Relaxed crystal structures

ZrPt2Cu (Pmmn), relaxed in r2SCAN:
{"group": "Pmmn", "origin": 2, "cell": {"a": 4.591, "b": 5.585, "c": 4.901}, "sites": [["Zr", "2a", 0.25, 0.25, 0.158], ["Pt", "4e", 0.25, 0.0009, 0.6768], ["Cu", "2b", 0.25, 0.75, 0.1924]]}

Zr5ZnPb3 (P63/mcm), relaxed in r2SCAN:
{"group": "P6_3/mcm", "cell": {"a": 8.781, "c": 5.94}, "sites": [["Zr", "4d", "1/3", "2/3", 0], ["Zr", "6g", 0.2635, 0, 0.25], ["Zn", "2b", 0, 0, 0], ["Pb", "6g", 0.6144, 0, 0.25]]}

Zr2Ni2Si3 (Cmcm), relaxed in r2SCAN:
{"group": "Cmcm", "cell": {"a": 3.863, "b": 16.561, "c": 6.41}, "sites": [["Zr", "4c", 0, 0.0515, 0.25], ["Zr", "4c", 0, 0.8447, 0.25], ["Ni", "8f", 0, 0.3064, 0.5539], ["Si", "4c", 0, 0.2217, 0.25], ["Si", "8f", 0, 0.4348, 0.0627]]}

Zr4Cu3 (I4/mmm), relaxed in r2SCAN:
{"group": "I4/mmm", "cell": {"a": 3.251, "c": 24.095}, "sites": [["Zr", "4e", 0, 0, 0.1585], ["Zr", "4e", 0, 0, 0.429], ["Cu", "2a", 0, 0, 0], ["Cu", "4e", 0, 0, 0.2747]]}

Zr4Cu3 (I4/mmm), relaxed in r2SCAN:
{"group": "I4/mmm", "cell": {"a": 3.236, "c": 24.347}, "sites": [["Zr", "4e", 0, 0, 0.4326], ["Zr", "4e", 0, 0, 0.2944], ["Cu", "2a", 0, 0, 0], ["Cu", "4e", 0, 0, 0.1359]]}

ZrCu2Zn (Fm-3m), relaxed in r2SCAN:
{"group": "Fm-3m", "cell": {"a": 6.16}, "sites": [["Zr", "4a", 0, 0, 0], ["Cu", "8c", 0.25, 0.25, 0.25], ["Zn", "4b", 0.5, 0.5, 0.5]]}
